Relaxed structures: Ti3N2

In Ti3N2, every Ti atom was replaced by Cr or Zr. Each began in the structure of Ti3N2, and the atoms and the lattice relaxed within its symmetry.

Ti3N2 (R-3m), relaxed in SOGGA (VASP):
{"group": "R-3m", "cell": {"a": 2.976, "c": 21.28}, "sites": [["N", "6c", 0, 0, 0.3914], ["Ti", "3a", 0, 0, 0], ["Ti", "6c", 0, 0, 0.2226]]}

Ti3N2 (R-3m), relaxed in r2SCAN+rVV10 (our DFT code):
{"group": "R-3m", "cell": {"a": 2.99, "c": 21.459}, "sites": [["N", "6c", 0, 0, 0.3909], ["Ti", "3a", 0, 0, 0], ["Ti", "6c", 0, 0, 0.2219]]}

Cr3N2 (R-3m), spin-polarized, relaxed in r2SCAN (our DFT code):
{"group": "R-3m", "cell": {"a": 2.859, "c": 20.816}, "sites": [["Cr", "3a", 0, 0, 0], ["Cr", "6c", 0, 0, 0.2195], ["N", "6c", 0, 0, 0.3934]]}

Cr3N2 (R-3m), spin-polarized, relaxed in PBEsol (our DFT code) (doubtful):
{"group": "R-3m", "cell": {"a": 2.841, "c": 19.587}, "sites": [["Cr", "3a", 0, 0, 0], ["Cr", "6c", 0, 0, 0.2217], ["N", "6c", 0, 0, 0.3938]]}

Cr3N2 (R-3m), spin-polarized, relaxed in r2SCAN+rVV10 (our DFT code):
{"group": "R-3m", "cell": {"a": 2.849, "c": 20.761}, "sites": [["Cr", "3a", 0, 0, 0], ["Cr", "6c", 0, 0, 0.2192], ["N", "6c", 0, 0, 0.3934]]}

Cr3N2 (R-3m), spin-polarized, relaxed in HSE06 (our DFT code) (doubtful):
{"group": "R-3m", "cell": {"a": 2.922, "c": 21.505}, "sites": [["Cr", "3a", 0, 0, 0], ["Cr", "6c", 0, 0, 0.2239], ["N", "6c", 0, 0, 0.3913]]}

Zr3N2 (R-3m), relaxed in SOGGA (VASP):
{"group": "R-3m", "cell": {"a": 3.235, "c": 23.378}, "sites": [["N", "6c", 0, 0, 0.3896], ["Zr", "3a", 0, 0, 0], ["Zr", "6c", 0, 0, 0.223]]}

Zr3N2 (R-3m), held on the lattice of Ti3N2, relaxed in r2SCAN (our DFT code):
{"group": "R-3m", "cell": {"a": 2.997, "c": 21.497}, "sites": [["N", "6c", 0, 0, 0.3911], ["Zr", "3a", 0, 0, 0], ["Zr", "6c", 0, 0, 0.2179]]}

Zr3N2 (R-3m), held on the lattice of Ti3N2, relaxed in PBEsol (our DFT code):
{"group": "R-3m", "cell": {"a": 2.981, "c": 21.304}, "sites": [["N", "6c", 0, 0, 0.3919], ["Zr", "3a", 0, 0, 0], ["Zr", "6c", 0, 0, 0.218]]}

Zr3N2 (R-3m), held on the lattice of Ti3N2, relaxed in SOGGA (VASP):
{"group": "R-3m", "cell": {"a": 2.976, "c": 21.28}, "sites": [["N", "6c", 0, 0, 0.392], ["Zr", "3a", 0, 0, 0], ["Zr", "6c", 0, 0, 0.218]]}

Zr3N2 (R-3m), held on the lattice of Ti3N2, relaxed in HSE06 (our DFT code):
{"group": "R-3m", "cell": {"a": 2.978, "c": 21.389}, "sites": [["N", "6c", 0, 0, 0.3909], ["Zr", "3a", 0, 0, 0], ["Zr", "6c", 0, 0, 0.2182]]}
